Relaxed surfaces of SiMg2Se4 (I-4)

Miller indices refer to the conventional cell with roughly a = 5.7 Å, c = 11.2 Å. A slab's termination, or an adsorbate's site, needn't be the most stable one. Unless it was free, the lattice is the bulk crystal's, which may come from another functional.

A (112) slab (8 Mg, 16 Se and 4 Si atoms), relaxed in r2SCAN+rVV10 with the first 10 atoms held:
28
Lattice="6.871 0 0 0 7.9232 0 0 0 27.2607" pbc="T T F"
Si 2.303 0 11.35
Mg 5.738 1.981 11.35
Mg 2.303 3.962 11.35
Se 2.429 0.167 13.627
Se 5.829 5.749 13.634
Se 5.636 2.174 13.907
Se 2.206 3.794 13.943
Mg 0.019 0 14.587
Si 0.019 3.962 14.587
Mg 3.454 5.942 14.587
Se 3.753 6.208 7.186
Se 3.151 2.794 7.276
Se 6.641 3.729 7.255
Si 4.681 4.237 8.118
Mg 1.666 5.074 8.109
Mg 3.711 0.574 8.358
Se 1.245 1.766 10.36
Se 4.729 4.193 10.443
Se 1.107 6.122 10.515
Se 4.483 7.804 10.681
Se 3.191 1.745 16.756
Se 0.122 4.043 16.862
Se 6.74 7.513 17.028
Se 3.45 6.16 17.477
Si 4.656 0.253 17.736
Mg 4.6 3.68 17.783
Mg 0.748 1.76 17.864
Se 5.403 1.631 19.475

A (112) slab (8 Mg, 16 Se and 4 Si atoms), relaxed in r2SCAN+rVV10 with the first 14 atoms held:
28
Lattice="6.871 0 0 0 7.9232 0 0 0 24.9904" pbc="T T F"
Se 5.81 1.787 10.403
Se 2.411 4.129 10.397
Se 5.617 6.136 10.677
Se 2.188 7.756 10.713
Si 0 0 11.357
Mg 3.436 1.981 11.357
Mg 0 3.962 11.357
Se 0.127 0.167 13.634
Se 3.526 5.749 13.64
Se 3.333 2.174 13.914
Se 6.775 3.794 13.95
Mg 4.587 0 14.594
Si 4.587 3.962 14.594
Mg 1.151 5.942 14.594
Se 4.657 0.279 7.158
Se 1.24 5.814 7.187
Se 1.054 2.225 7.282
Se 4.371 3.828 7.273
Mg 2.302 0.103 8.092
Si 2.255 3.958 8.094
Mg 5.663 6.018 8.061
Se 4.746 4.042 16.884
Mg 2.241 3.777 17.124
Se 4.552 7.635 17.13
Se 1.06 6.016 17.159
Mg 5.841 1.796 17.357
Se 1.311 1.73 18.179
Si 2.499 7.525 18.32

A (110) slab (16 Mg, 32 Se and 8 Si atoms), relaxed in r2SCAN+rVV10 with the first 22 atoms held:
56
Lattice="6.871 0 0 -2.2656 12.9473 0 0 0 30.1665" pbc="T T F"
Se -0.096 2.593 12.935
Se 2.206 9.067 12.935
Mg 0 0 13.102
Si 4.587 3.237 13.102
Mg 2.303 6.474 13.102
Si 0.019 9.71 13.102
Se 4.713 5.514 13.27
Se 0.145 11.987 13.27
Se 3.526 2.284 14.89
Se -1.042 8.757 14.89
Mg 1.151 3.237 15.083
Mg 3.454 9.71 15.083
Se 1.049 5.794 15.277
Se 3.352 12.268 15.277
Se 4.49 5.83 16.897
Se -0.078 12.303 16.897
Si 0 0 17.064
Mg 4.587 3.237 17.064
Si 2.303 6.474 17.064
Mg 0.019 9.71 17.064
Se 0.127 2.277 17.231
Se 2.429 8.751 17.231
Se 0.871 4.512 7.822
Se 5.778 1.127 7.864
Se 4.24 10.417 7.871
Se 1.671 8.178 8.696
Se 4.249 5.772 8.922
Mg -0.324 9.827 8.889
Si 4.578 12.443 8.877
Se 0.012 12.422 8.969
Mg 5.668 3.426 9.053
Si 1.916 5.895 9.178
Mg 3.291 9.554 10.159
Mg 5.615 6.324 11.015
Se 3.525 12.012 10.996
Mg 3.45 0.15 11.093
Se 3.675 2.673 11.122
Se 1.081 5.353 11.238
Se -1.161 8.916 11.276
Se 3.357 11.956 18.708
Mg -0.976 6.448 18.923
Mg 3.332 0.117 19.102
Se 3.213 2.676 19.125
Se 1.456 5.879 19.095
Se -1.158 9.033 19.274
Mg 1.063 3.493 20.56
Mg 4.222 11.233 21.041
Si 0.024 9.904 21.137
Se -0.192 12.169 21.146
Si 4.292 3.304 21.152
Se 5.247 5.46 21.155
Mg 4 7.696 21.316
Se 6.052 1.962 21.406
Se 2.213 9.516 21.563
Se 2.612 3.344 22.57
Se -1.441 9.326 22.751

A (001) slab (12 Mg, 24 Se and 6 Si atoms), relaxed in r2SCAN+rVV10 with the first 24 atoms held:
42
Lattice="7.9232 0 0 0 7.9232 0 0 0 31.1618" pbc="T T F"
Se 2.174 0.167 11.383
Se 1.787 3.794 11.383
Se 6.136 4.129 11.383
Se 5.749 7.756 11.383
Mg 5.942 1.981 12.774
Mg 1.981 5.942 12.774
Se 0.167 1.787 14.165
Se 3.794 2.174 14.165
Se 4.129 5.749 14.165
Se 7.756 6.136 14.165
Si 0 0 15.581
Mg 3.962 0 15.581
Mg 0 3.962 15.581
Si 3.962 3.962 15.581
Se 6.136 0.167 16.997
Se 5.749 3.794 16.997
Se 2.174 4.129 16.997
Se 1.787 7.756 16.997
Mg 1.981 1.981 18.388
Mg 5.942 5.942 18.388
Se 4.129 1.787 19.779
Se 7.756 2.174 19.779
Se 0.167 5.749 19.779
Se 3.794 6.136 19.779
Mg 6.052 4.717 8.083
Se 3.874 1.631 8.446
Se 7.709 2.531 8.399
Se 3.862 5.9 8.565
Se 0.209 5.971 8.627
Mg 7.862 0.306 9.92
Si 3.973 7.873 9.92
Mg 3.877 3.674 10.002
Si 0.066 4.106 9.993
Si 4.012 0.011 21.241
Mg 3.654 3.9 21.241
Si 7.778 4.028 21.169
Mg 0.288 7.839 21.16
Se 5.913 4.167 22.534
Se 5.986 7.823 22.597
Se 2.331 7.836 22.716
Se 1.429 3.749 22.764
Mg 7.172 2.089 23.077

A (121) slab (10 Mg, 20 Se and 5 Si atoms), relaxed in r2SCAN+rVV10 with the first 15 atoms held:
35
Lattice="6.871 0 0 -0.0186 10.4875 0 0 0 27.8474" pbc="T T F"
Si 0 2.993 11.517
Se 1.031 7.441 12.051
Se 0.127 0.948 12.532
Mg 4.568 10.483 12.74
Se 5.81 4.551 12.812
Mg 3.436 3.741 13.351
Se 4.472 8.019 13.564
Si 2.284 7.486 13.963
Se 3.333 1.447 14.496
Se 2.411 5.441 14.978
Mg 0 4.489 15.185
Se 1.224 9.044 15.257
Mg 5.72 8.235 15.797
Se 6.775 2.025 16.01
Si 4.587 1.492 16.408
Se 3.605 10.035 7.08
Mg 5.14 1.069 8.555
Se 6.688 9.451 8.665
Si 4.437 8.892 8.788
Se 4.315 6.686 9.093
Se 5.867 3.276 9.542
Mg 2.381 5.985 10.431
Se 3.53 10.376 10.493
Mg 1.076 9.782 10.793
Se 2.221 3.516 11.14
Se 5.83 5.961 16.963
Mg 2.596 8.517 17.313
Se 4.734 9.933 17.495
Se 3.523 2.762 18.049
Mg 1.01 2.74 18.136
Mg 4.278 5.16 18.965
Si 0.051 6.112 19.099
Se 2.207 6.816 19.127
Se 6.733 4 19.936
Se 5.435 7.279 20.194

A (123) slab (10 Mg, 20 Se and 5 Si atoms), relaxed in r2SCAN+rVV10 with the first 14 atoms held:
35
Lattice="6.871 0 0 -2.2841 12.3177 0 0 0 26.1906" pbc="T T F"
Se 4.479 2.642 11.324
Si 4.605 11.047 11.395
Se 1.272 0.633 11.581
Mg 1.17 9.136 11.915
Se 2.418 11.378 11.972
Mg 4.605 7.225 12.436
Se -1.205 9.573 12.784
Se 2.195 7.315 13.406
Si 4.605 3.402 13.477
Se 5.859 5.305 13.663
Mg 1.17 1.491 13.998
Se 2.418 3.733 14.054
Mg 2.321 11.898 14.518
Se 5.666 1.928 14.866
Se 0.891 4.135 8.175
Se 4.442 10.678 9.167
Se 1.258 7.901 9.396
Mg -1.141 8.659 9.366
Si 0.358 5.785 9.665
Se 4.903 6.281 9.82
Mg 3.09 4.298 9.892
Mg 0.096 2.708 10.535
Se 1.228 4.872 11.505
Se -0.058 12.028 15.404
Si 2.208 8.106 15.609
Se 3.538 9.958 15.847
Mg 5.488 6.572 15.87
Se 0.132 8.453 16.288
Mg 2.785 3.987 16.574
Se 3.236 6.511 16.996
Si 2.157 0.426 17.683
Se 0.006 0.996 18.027
Mg 2.966 11.415 18.001
Se 3.439 2.248 18.141
Se 0.684 11.073 18.93
